Relaxed crystal structures

BaAu2Se2 (I41/amd), relaxed in HSE06:
{"group": "I4_1/amd", "origin": 2, "cell": {"a": 6.712, "c": 13.481}, "sites": [["Ba", "4a", 0, 0.75, 0.125], ["Au", "8d", 0, 0, 0.5], ["Se", "8e", 0, 0.25, 0.1199]]}

BaAu2S2 (I41/amd), relaxed in HSE06:
{"group": "I4_1/amd", "origin": 2, "cell": {"a": 6.545, "c": 12.819}, "sites": [["Ba", "4a", 0, 0.75, 0.125], ["Au", "8d", 0, 0, 0.5], ["S", "8e", 0, 0.25, 0.1228]]}

CaAu2S2 (I41/amd), relaxed in HSE06:
{"group": "I4_1/amd", "origin": 2, "cell": {"a": 6.081, "c": 12.296}, "sites": [["Ca", "4a", 0, 0.75, 0.125], ["Au", "8d", 0, 0, 0.5], ["S", "8e", 0, 0.25, 0.1079]]}
